Relaxed structures from a DFT study of a free-standing (110) film of 10 cation layers cut from rock salt (Fm-3m) MgO; at +2% biaxial strain, bare

They can include metastable forms, forms that only their symmetry keeps from distorting, and reference structures, such as a clean host or a free molecule. Many lattices were held, and may come from another functional. Learned potentials proposed many of the starting structures, and made any amorphous part.

A bulk crystal (MgO), relaxed in r2SCAN+rVV10 with the lattice of the film's plane held:
{"group": "Immm", "cell": {"a": 2.939, "b": 3.02, "c": 4.271}, "sites": [["Mg", "2a", 0, 0, 0], ["O", "2c", 0, 0, 0.5]]}

A film (10 Mg and 10 O atoms), relaxed in r2SCAN+rVV10:
20
Lattice="3.0198 0 0 0 4.2706 0 0 0 27.1" pbc="T T F"
O 1.499 4.257 6.994
Mg 1.499 2.122 7.078
Mg 3.009 4.258 8.326
O 3.009 2.122 8.387
Mg 1.497 2.123 9.908
O 1.497 4.258 9.887
O 3.006 2.122 11.345
Mg 3.006 4.258 11.333
Mg 1.495 2.123 12.823
O 1.495 4.258 12.817
O 3.005 2.123 14.283
Mg 3.005 4.258 14.276
Mg 1.496 2.123 15.767
O 1.496 4.258 15.755
O 3.007 2.122 17.213
Mg 3.007 4.258 17.192
O 1.498 4.257 18.713
Mg 1.498 2.122 18.774
Mg 3.009 4.258 20.022
O 3.008 2.122 20.106
